Relaxed structures: Pnma BaCO3(100) on F-43m CdTe(111)B

3 cells of BaCO3(100) on 8 of CdTe(111)B, with [001] along [10-1]; the film is strained by +3.5% and +0.1% in the plane and −2.6% along its normal. The learned potential PET-MAD placed the film on the substrate, for up to three pairs of terminations. DFT then relaxed up to 6 Å on each side of the interface, with the rest of the substrate held and the rest of the film rigid, and the same atoms of each slab alone.

The interface (36 Ba, 36 C, 48 Cd, 108 O and 48 Te atoms), relaxed in r2SCAN+rVV10:
276
Lattice="9.2304 0 0 0 15.9876 0 0 0 51.84" pbc="T T F"
Te 6.928 1.641 6.535
Cd 2.305 4.221 6.513
Te 4.873 5.19 6.53
Te 8.969 5.186 6.526
Cd 0.197 7.893 6.512
Cd 4.438 7.9 6.512
Te 2.313 9.635 6.535
Cd 6.921 12.215 6.513
Te 0.258 13.184 6.53
Te 4.354 13.179 6.526
Cd 4.812 15.887 6.512
Cd 9.053 15.894 6.512
Te 2.317 1.34 6.561
Te 6.932 9.334 6.561
Cd 2.31 1.333 9.405
Cd 6.924 1.347 9.359
Cd 4.63 5.322 9.355
Cd 9.219 5.322 9.352
Cd 2.309 9.341 9.359
Cd 6.925 9.326 9.405
Cd 0.015 13.316 9.355
Cd 4.603 13.316 9.352
Te 0 2.665 10.327
Te 4.615 2.665 10.327
Te 2.308 6.661 10.327
Te 6.923 6.661 10.327
Te 0 10.658 10.327
Te 4.615 10.658 10.327
Te 2.308 14.655 10.327
Te 6.923 14.655 10.327
Cd 0 2.665 13.153
Cd 4.615 2.665 13.153
Cd 2.308 6.661 13.153
Cd 6.923 6.661 13.153
Cd 0 10.658 13.153
Cd 4.615 10.658 13.153
Cd 2.308 14.655 13.153
Cd 6.923 14.655 13.153
Te 0 0 14.096
Te 4.615 0 14.096
Te 2.308 3.997 14.096
Te 6.923 3.997 14.096
Te 0 7.994 14.096
Te 4.615 7.994 14.096
Te 2.308 11.991 14.096
Te 6.923 11.991 14.096
Cd 0 0 16.922
Cd 4.615 0 16.922
Cd 2.308 3.997 16.922
Cd 6.923 3.997 16.922
Cd 0 7.994 16.922
Cd 4.615 7.994 16.922
Cd 2.308 11.991 16.922
Cd 6.923 11.991 16.922
Te 2.308 1.332 17.864
Te 6.923 1.332 17.864
Te 0 5.329 17.864
Te 4.615 5.329 17.864
Te 2.308 9.326 17.864
Te 6.923 9.326 17.864
Te 0 13.323 17.864
Te 4.615 13.323 17.864
Cd 2.308 1.332 20.69
Cd 6.923 1.332 20.69
Cd 0 5.329 20.69
Cd 4.615 5.329 20.69
Cd 2.308 9.326 20.69
Cd 6.923 9.326 20.69
Cd 0 13.323 20.69
Cd 4.615 13.323 20.69
Te 2.31 14.678 21.457
Te 9.208 2.658 21.58
Te 6.919 6.645 21.631
Te 2.316 6.674 21.608
Te 4.638 10.643 21.631
Te 6.918 14.637 21.624
Te 4.622 2.652 21.706
Te 9.203 10.655 21.706
Cd 2.135 14.927 24.192
Cd 9.076 2.487 24.381
Cd 6.773 6.715 24.439
Cd 2.467 6.801 24.43
Cd 6.951 14.522 24.442
Cd 4.531 2.506 24.542
Cd 4.781 10.498 24.467
Cd 8.982 10.826 24.59
Te 2.317 12.021 24.776
Te 2.191 3.989 25.172
Te 9.22 8.009 25.405
Te 4.609 15.813 25.481
Te 9.144 15.921 25.52
Te 6.849 3.973 25.668
Te 4.656 7.98 25.734
Te 6.778 12.014 25.809
Cd 9.217 5.358 26.334
Cd 3.079 13.583 26.865
O 2.698 9.814 28.324
C 2.052 10.913 28.35
O 0.778 10.951 28.333
O 2.618 1.149 28.412
O 0.694 5.413 28.414
O 2.624 6.551 28.383
C 1.945 0.078 28.528
C 2.027 5.432 28.469
O 2.733 12.043 28.48
O 2.589 14.902 28.517
O 2.646 4.336 28.639
O 0.691 0.067 28.735
Ba 5.046 5.491 29.083
Ba 0.606 8.227 29.108
Ba 5.083 10.725 29.12
Ba 5.028 0.209 29.189
Ba 0.554 2.741 29.251
Ba 0.39 13.434 29.357
O 5.23 13.46 29.934
O 5.31 2.846 30.038
O 7.3 7.01 29.994
O 7.227 1.699 30.083
C 6.606 2.83 30.077
O 7.259 3.937 30.063
O 5.356 8.11 30.073
C 6.654 8.12 30.057
O 7.281 9.247 30.057
C 6.515 13.461 30.08
O 7.157 14.579 30.104
O 7.153 12.343 30.157
C 2.059 0.135 31.347
O 3.356 0.134 31.292
O 1.426 4.364 31.35
C 2.072 5.479 31.285
O 3.369 5.481 31.293
O 1.429 6.596 31.253
O 1.426 9.67 31.27
C 2.071 10.786 31.273
O 3.364 10.788 31.265
O 1.422 11.901 31.329
O 1.424 1.256 31.374
O 1.419 15.007 31.413
Ba 8.178 0.153 32.203
Ba 3.584 2.825 32.239
Ba 8.201 5.484 32.157
Ba 3.584 8.12 32.231
Ba 8.178 10.779 32.211
Ba 3.581 13.449 32.222
O 6.051 1.692 33.213
C 6.688 2.808 33.216
O 7.979 2.818 33.167
O 6.032 3.921 33.206
O 6.051 7.021 33.213
C 6.688 8.137 33.216
O 7.979 8.147 33.17
O 6.032 9.251 33.206
O 6.051 12.35 33.213
C 6.688 13.467 33.216
O 7.979 13.476 33.167
O 6.032 14.58 33.206
C 2 0.133 34.26
O 0.71 0.153 34.301
O 2.632 1.253 34.257
O 2.661 4.35 34.272
O 0.71 5.482 34.301
C 2 5.462 34.26
O 2.632 6.582 34.257
O 2.661 9.679 34.272
O 0.71 10.812 34.301
C 2 10.791 34.26
O 2.632 11.911 34.257
O 2.661 15.008 34.272
Ba 5.11 0.138 35.25
Ba 0.493 2.807 35.279
Ba 5.11 5.467 35.25
Ba 0.493 8.136 35.279
Ba 5.11 10.796 35.25
Ba 0.493 13.466 35.279
O 5.324 2.815 36.239
O 5.324 8.145 36.239
O 5.324 13.474 36.239
O 7.274 1.683 36.263
C 6.615 2.797 36.273
O 7.25 3.916 36.267
O 7.274 7.012 36.263
C 6.615 8.126 36.273
O 7.25 9.245 36.267
O 7.274 12.342 36.263
C 6.615 13.455 36.273
O 7.25 14.574 36.267
C 2.071 0.145 37.312
O 3.36 0.124 37.34
O 1.412 1.26 37.321
O 1.439 4.354 37.327
C 2.071 5.475 37.312
O 3.36 5.453 37.34
O 1.412 6.589 37.321
O 1.439 9.684 37.327
C 2.071 10.804 37.312
O 3.36 10.782 37.34
O 1.412 11.918 37.321
O 1.439 15.013 37.327
Ba 8.197 0.14 38.306
Ba 3.578 2.803 38.333
Ba 8.197 5.469 38.306
Ba 3.578 8.132 38.333
Ba 8.197 10.798 38.306
Ba 3.578 13.461 38.333
O 6.051 1.692 39.321
C 6.688 2.808 39.325
O 7.976 2.791 39.294
O 6.032 3.921 39.315
O 6.051 7.021 39.321
C 6.688 8.137 39.325
O 7.976 8.12 39.294
O 6.032 9.251 39.315
O 6.051 12.35 39.321
O 7.976 13.449 39.294
C 6.688 13.467 39.325
O 6.032 14.58 39.315
C 2 0.133 40.368
O 0.71 0.153 40.41
O 2.632 1.253 40.366
O 2.661 4.35 40.38
O 0.71 5.482 40.41
C 2 5.462 40.368
O 2.632 6.582 40.366
O 2.661 9.679 40.38
O 0.71 10.812 40.41
C 2 10.791 40.368
O 2.632 11.911 40.366
O 2.661 15.008 40.38
Ba 5.106 0.146 41.333
Ba 5.106 5.475 41.333
Ba 5.106 10.805 41.333
Ba 0.483 2.809 41.442
Ba 0.483 8.138 41.442
Ba 0.483 13.467 41.442
O 7.262 1.693 42.302
O 5.327 2.809 42.26
C 6.626 2.81 42.305
O 7.262 3.927 42.299
O 7.262 7.022 42.302
O 5.327 8.139 42.26
C 6.626 8.139 42.305
O 7.262 9.257 42.299
O 7.262 12.352 42.302
O 5.327 13.468 42.26
C 6.626 13.468 42.305
O 7.262 14.586 42.299
C 2.032 0.145 43.526
O 3.331 0.145 43.482
C 2.032 5.474 43.526
O 3.331 5.475 43.482
C 2.032 10.803 43.526
O 3.331 10.804 43.482
O 1.399 1.262 43.568
O 1.401 4.355 43.574
O 1.399 6.591 43.568
O 1.401 9.684 43.574
O 1.399 11.92 43.568
O 1.401 15.013 43.574
Ba 3.686 2.81 44.306
Ba 3.686 8.139 44.306
Ba 3.686 13.469 44.306
Ba 7.997 0.143 44.494
Ba 7.997 5.472 44.494
Ba 7.997 10.801 44.494
O 5.924 1.692 45.234
O 5.925 3.921 45.239
O 5.924 7.021 45.234
O 5.925 9.251 45.239
O 5.924 12.35 45.234
O 5.925 14.58 45.239
C 6.578 2.806 45.285
O 7.864 2.805 45.308
C 6.578 8.136 45.285
O 7.864 8.134 45.308
C 6.578 13.465 45.285
O 7.864 13.464 45.308

The strained slab of Pnma BaCO3(100) alone (36 Ba, 36 C and 108 O atoms), relaxed in r2SCAN+rVV10:
180
Lattice="9.2304 0 0 0 15.9876 0 0 0 30.24" pbc="T T F"
O 0.8 0.132 6.621
O 0.8 5.462 6.621
O 0.8 10.791 6.621
C 2.087 0.132 6.651
O 2.742 1.247 6.697
O 2.741 4.344 6.695
C 2.087 5.461 6.651
O 2.742 6.576 6.697
O 2.74 9.674 6.695
C 2.087 10.79 6.651
O 2.742 11.905 6.697
O 2.74 15.003 6.695
Ba 0.672 2.796 7.439
Ba 0.672 8.125 7.439
Ba 0.672 13.454 7.44
Ba 4.994 0.128 7.597
Ba 4.994 5.457 7.597
Ba 4.994 10.786 7.597
O 7.279 1.674 8.359
O 5.345 2.792 8.433
C 6.644 2.793 8.399
O 7.278 3.913 8.357
O 7.279 7.004 8.359
O 5.345 8.121 8.433
C 6.644 8.123 8.399
O 7.278 9.242 8.357
O 7.279 12.333 8.359
O 5.345 13.45 8.433
C 6.644 13.452 8.399
O 7.278 14.571 8.357
C 2.058 0.128 9.613
O 1.421 1.245 9.615
O 1.421 4.338 9.622
C 2.058 5.457 9.613
O 1.421 6.574 9.615
O 1.421 9.668 9.622
C 2.058 10.786 9.613
O 1.421 11.904 9.615
O 1.421 14.997 9.622
O 3.357 0.127 9.655
O 3.356 5.456 9.655
O 3.357 10.786 9.655
Ba 8.192 0.131 10.476
Ba 8.192 5.461 10.476
Ba 8.192 10.79 10.476
Ba 3.572 2.79 10.579
Ba 3.572 8.119 10.579
Ba 3.572 13.448 10.579
O 6.039 1.68 11.542
C 6.676 2.796 11.546
O 7.966 2.806 11.499
O 6.019 3.91 11.536
O 6.039 7.009 11.542
C 6.676 8.126 11.546
O 7.966 8.136 11.499
O 6.019 9.239 11.536
O 6.039 12.338 11.542
C 6.676 13.455 11.546
O 7.966 13.465 11.499
O 6.019 14.568 11.536
O 0.698 0.141 12.631
C 1.988 0.121 12.589
O 2.62 1.241 12.587
O 2.648 4.338 12.601
C 1.988 5.45 12.589
O 0.698 5.471 12.631
O 2.62 6.57 12.587
O 2.648 9.667 12.601
O 0.698 10.8 12.631
C 1.988 10.779 12.589
O 2.62 11.899 12.587
O 2.648 14.996 12.601
Ba 5.097 0.126 13.58
Ba 0.481 2.795 13.609
Ba 5.097 5.455 13.58
Ba 0.481 8.125 13.609
Ba 5.097 10.784 13.58
Ba 0.481 13.454 13.609
O 7.262 1.671 14.593
O 5.312 2.804 14.568
C 6.603 2.785 14.603
O 7.237 3.904 14.596
O 7.262 7.001 14.593
O 5.312 8.133 14.568
C 6.603 8.114 14.603
O 7.237 9.233 14.596
O 7.262 12.33 14.593
C 6.603 13.444 14.603
O 5.312 13.462 14.568
O 7.237 14.563 14.596
C 2.058 0.134 15.642
C 2.058 5.463 15.642
C 2.058 10.792 15.642
O 3.348 0.112 15.67
O 1.4 1.248 15.65
O 1.427 4.342 15.656
O 3.348 5.441 15.67
O 1.4 6.577 15.65
O 1.427 9.672 15.656
O 3.348 10.771 15.67
O 1.4 11.906 15.65
O 1.427 15.001 15.656
Ba 8.184 0.128 16.635
Ba 8.184 5.457 16.635
Ba 8.184 10.787 16.635
Ba 3.565 2.791 16.663
Ba 3.565 8.12 16.663
Ba 3.565 13.449 16.663
O 7.963 2.779 17.623
O 6.019 3.91 17.644
O 7.963 8.108 17.623
O 6.019 9.239 17.644
O 7.963 13.437 17.623
O 6.019 14.568 17.644
O 6.039 1.68 17.65
C 6.676 2.796 17.654
O 6.039 7.009 17.65
C 6.676 8.126 17.654
O 6.039 12.338 17.65
C 6.676 13.455 17.654
O 0.698 0.141 18.739
C 1.988 0.121 18.698
O 2.62 1.241 18.695
O 2.648 4.338 18.709
C 1.988 5.45 18.698
O 0.698 5.471 18.739
O 2.62 6.57 18.695
O 2.648 9.667 18.709
O 0.698 10.8 18.739
C 1.988 10.779 18.698
O 2.62 11.899 18.695
O 2.648 14.996 18.709
Ba 5.094 0.134 19.662
Ba 5.094 5.463 19.662
Ba 5.094 10.793 19.662
Ba 0.471 2.797 19.771
Ba 0.471 8.126 19.771
Ba 0.471 13.455 19.771
O 7.25 1.681 20.631
O 5.315 2.798 20.589
C 6.614 2.798 20.635
O 7.249 3.916 20.628
O 7.25 7.011 20.631
O 5.315 8.127 20.589
C 6.614 8.127 20.635
O 7.249 9.245 20.628
O 7.25 12.34 20.631
O 5.315 13.456 20.589
C 6.614 13.456 20.635
O 7.249 14.574 20.628
O 3.319 0.134 21.811
O 3.319 5.463 21.811
O 3.319 10.792 21.811
C 2.02 0.133 21.855
O 1.387 1.25 21.897
O 1.388 4.343 21.903
C 2.02 5.462 21.855
O 1.387 6.579 21.897
O 1.388 9.672 21.903
C 2.02 10.791 21.855
O 1.387 11.909 21.897
O 1.388 15.001 21.903
Ba 3.674 2.799 22.636
Ba 3.674 8.128 22.636
Ba 3.674 13.457 22.636
Ba 7.984 0.131 22.824
Ba 7.984 5.46 22.824
Ba 7.984 10.789 22.824
O 5.912 1.68 23.563
C 6.566 2.794 23.614
O 7.851 2.793 23.638
O 5.913 3.91 23.568
O 5.912 7.009 23.563
C 6.566 8.124 23.614
O 7.851 8.123 23.638
O 5.913 9.239 23.568
O 5.912 12.339 23.563
C 6.566 13.453 23.614
O 7.851 13.452 23.638
O 5.913 14.568 23.568

The interface (36 Ba, 36 C, 48 Cd, 108 O and 48 Te atoms), relaxed in r2SCAN+rVV10:
276
Lattice="9.2304 0 0 0 15.9876 0 0 0 56" pbc="T T F"
Te 2.315 3.997 7.22
Te 6.93 11.991 7.22
Cd 2.31 1.56 8.908
Cd 0.207 5.221 8.916
Cd 4.422 5.212 8.914
Cd 6.926 9.554 8.908
Cd 4.823 13.214 8.916
Cd 9.037 13.206 8.914
Te 6.926 6.665 9.571
Te 2.311 14.659 9.571
Cd 6.931 1.343 10.024
Cd 2.316 9.337 10.024
Te 0.034 2.684 10.232
Te 4.593 2.676 10.234
Te 2.314 6.642 10.231
Te 4.649 10.678 10.232
Te 9.208 10.67 10.234
Te 6.929 14.635 10.231
Cd 0 2.665 13.003
Cd 4.615 2.665 13.003
Cd 2.308 6.661 13.003
Cd 6.923 6.661 13.003
Cd 0 10.658 13.003
Cd 4.615 10.658 13.003
Cd 2.308 14.655 13.003
Cd 6.923 14.655 13.003
Te 0 0 13.945
Te 4.615 0 13.945
Te 2.308 3.997 13.945
Te 6.923 3.997 13.945
Te 0 7.994 13.945
Te 4.615 7.994 13.945
Te 2.308 11.991 13.945
Te 6.923 11.991 13.945
Cd 0 0 16.771
Cd 4.615 0 16.771
Cd 2.308 3.997 16.771
Cd 6.923 3.997 16.771
Cd 0 7.994 16.771
Cd 4.615 7.994 16.771
Cd 2.308 11.991 16.771
Cd 6.923 11.991 16.771
Te 2.308 1.332 17.714
Te 6.923 1.332 17.714
Te 0 5.329 17.714
Te 4.615 5.329 17.714
Te 2.308 9.326 17.714
Te 6.923 9.326 17.714
Te 0 13.323 17.714
Te 4.615 13.323 17.714
Cd 2.308 1.332 20.54
Cd 6.923 1.332 20.54
Cd 0 5.329 20.54
Cd 4.615 5.329 20.54
Cd 2.308 9.326 20.54
Cd 6.923 9.326 20.54
Cd 0 13.323 20.54
Cd 4.615 13.323 20.54
Te 0 2.665 21.482
Te 4.615 2.665 21.482
Te 2.308 6.661 21.482
Te 6.923 6.661 21.482
Te 0 10.658 21.482
Te 4.615 10.658 21.482
Te 2.308 14.655 21.482
Te 6.923 14.655 21.482
Cd 4.444 2.786 24.299
Cd 0.172 2.875 24.303
Cd 2.276 6.487 24.297
Cd 6.86 6.601 24.314
Cd 0.042 10.614 24.3
Cd 4.559 10.662 24.301
Cd 2.269 14.663 24.308
Cd 6.892 14.705 24.284
Te 6.905 3.929 25.148
Te 6.926 11.977 25.141
Te 4.567 0.049 25.235
Te 9.211 0.118 25.154
Te 9.187 7.939 25.182
Te 4.563 7.987 25.202
Te 2.284 12.015 25.215
Te 2.337 4.022 25.606
Cd 6.899 12.635 27.827
Cd 8.678 15.765 27.842
Cd 6.996 3.839 27.922
Cd 0.54 7.488 27.874
Cd 4.044 7.686 27.926
Cd 2.215 11.972 28.025
Cd 5.032 15.683 27.96
Te 0.046 5.092 29.088
Te 2.167 9.357 29.097
Te 4.546 13.226 29.14
Te 9.219 13.393 29.126
Te 6.843 1.347 29.262
Te 5.196 5.594 29.314
Cd 2.669 4.626 29.924
O 2.736 2.932 31.375
C 2.008 1.831 31.51
O 2.636 0.723 31.643
O 0.741 1.908 31.581
O 2.59 5.886 31.851
O 2.677 11.306 31.932
C 1.962 7.043 31.963
O 0.69 7.07 31.976
C 2.003 12.408 31.976
O 2.628 13.54 31.976
O 2.667 8.099 32.11
O 0.719 12.379 32.06
Ba 0.548 15.097 32.54
Ba 4.988 1.709 32.559
Ba 0.382 4.423 32.69
Ba 5.001 7.055 32.731
Ba 0.586 9.748 32.694
Ba 4.975 12.426 32.703
O 7.216 0.235 33.501
O 7.161 3.251 33.525
O 5.229 4.371 33.523
O 7.222 8.61 33.53
O 5.289 9.733 33.54
C 6.586 9.732 33.546
O 7.227 10.847 33.52
O 7.233 13.986 33.52
O 5.289 15.093 33.531
C 6.589 15.098 33.533
C 6.522 4.369 33.563
O 7.166 5.485 33.594
C 2.006 1.739 34.646
O 3.302 1.744 34.639
O 1.366 0.625 34.681
O 1.366 2.858 34.667
O 1.364 5.939 34.792
O 3.309 7.039 34.827
C 2.013 7.054 34.807
O 1.379 8.174 34.846
O 1.385 11.297 34.84
C 2.017 12.421 34.804
O 3.316 12.422 34.811
O 1.374 13.535 34.809
Ba 8.129 1.729 35.641
Ba 8.155 12.415 35.612
Ba 3.518 4.39 35.704
Ba 8.142 7.088 35.656
Ba 3.534 9.739 35.705
Ba 3.524 15.068 35.687
O 7.925 4.418 36.635
O 7.924 9.75 36.636
O 7.924 15.083 36.638
O 5.977 0.196 36.67
O 5.997 3.296 36.676
C 6.633 4.412 36.68
O 5.977 5.525 36.67
O 5.997 8.625 36.676
C 6.633 9.741 36.68
O 5.977 10.854 36.67
O 5.997 13.954 36.676
C 6.633 15.07 36.68
O 2.606 0.624 37.736
C 1.946 1.736 37.724
O 2.578 2.856 37.721
O 2.606 5.953 37.736
C 1.946 7.066 37.724
O 2.578 8.186 37.721
O 2.606 11.283 37.736
C 1.946 12.395 37.724
O 2.578 13.515 37.721
O 0.655 1.757 37.765
O 0.655 7.086 37.765
O 0.655 12.415 37.765
Ba 5.055 1.741 38.714
Ba 0.439 4.411 38.743
Ba 5.055 7.071 38.714
Ba 0.439 9.74 38.743
Ba 5.055 12.4 38.714
Ba 0.439 15.069 38.743
O 7.195 0.191 39.73
O 7.22 3.287 39.727
O 5.27 4.419 39.702
C 6.561 4.401 39.737
O 7.195 5.52 39.73
O 7.22 8.616 39.727
O 5.27 9.748 39.702
C 6.561 9.73 39.737
O 7.195 10.849 39.73
O 7.22 13.945 39.727
O 5.27 15.078 39.702
C 6.561 15.059 39.737
O 1.385 0.629 40.791
C 2.016 1.749 40.776
O 3.306 1.728 40.804
O 1.358 2.864 40.785
O 1.385 5.958 40.791
C 2.016 7.078 40.776
O 3.306 7.057 40.804
O 1.358 8.193 40.785
O 1.385 11.287 40.791
C 2.016 12.408 40.776
O 3.306 12.386 40.804
O 1.358 13.522 40.785
Ba 8.142 1.744 41.77
Ba 3.523 4.406 41.797
Ba 8.142 7.073 41.77
Ba 3.523 9.736 41.797
Ba 8.142 12.402 41.77
Ba 3.523 15.065 41.797
O 5.977 0.196 42.778
O 5.997 3.296 42.785
C 6.633 4.412 42.788
O 7.921 4.395 42.758
O 5.977 5.525 42.778
O 5.997 8.625 42.785
C 6.633 9.741 42.788
O 7.921 9.724 42.758
O 5.977 10.854 42.778
O 5.997 13.954 42.785
C 6.633 15.07 42.788
O 7.921 15.053 42.758
O 2.606 0.624 43.844
C 1.946 1.736 43.832
O 2.578 2.856 43.829
O 2.606 5.953 43.844
C 1.946 7.066 43.832
O 2.578 8.186 43.829
O 2.606 11.283 43.844
C 1.946 12.395 43.832
O 2.578 13.515 43.829
O 0.655 1.757 43.874
O 0.655 7.086 43.874
O 0.655 12.415 43.874
Ba 5.052 1.75 44.797
Ba 5.052 7.079 44.797
Ba 5.052 12.408 44.797
Ba 0.429 4.412 44.905
Ba 0.429 9.742 44.905
Ba 0.429 15.071 44.905
O 5.273 4.413 45.724
O 5.273 9.742 45.724
O 5.273 15.072 45.724
O 7.207 0.202 45.763
O 7.208 3.297 45.765
C 6.572 4.414 45.769
O 7.207 5.531 45.763
O 7.208 8.626 45.765
C 6.572 9.743 45.769
O 7.207 10.86 45.763
O 7.208 13.955 45.765
C 6.572 15.072 45.769
O 3.277 1.749 46.946
O 3.277 7.078 46.946
O 3.277 12.408 46.946
O 1.346 0.629 47.038
C 1.978 1.748 46.989
O 1.345 2.866 47.032
O 1.346 5.959 47.038
C 1.978 7.078 46.989
O 1.345 8.195 47.032
O 1.346 11.288 47.038
C 1.978 12.407 46.989
O 1.345 13.524 47.032
Ba 3.632 4.414 47.77
Ba 3.632 9.743 47.77
Ba 3.632 15.072 47.77
Ba 7.942 1.746 47.958
Ba 7.942 7.076 47.958
Ba 7.942 12.405 47.958
O 5.871 0.196 48.702
O 5.87 3.296 48.697
C 6.524 4.41 48.749
O 5.871 5.525 48.702
O 5.87 8.625 48.697
C 6.524 9.739 48.749
O 5.871 10.854 48.702
O 5.87 13.954 48.697
C 6.524 15.069 48.749
O 7.809 4.409 48.772
O 7.809 9.738 48.772
O 7.809 15.067 48.772
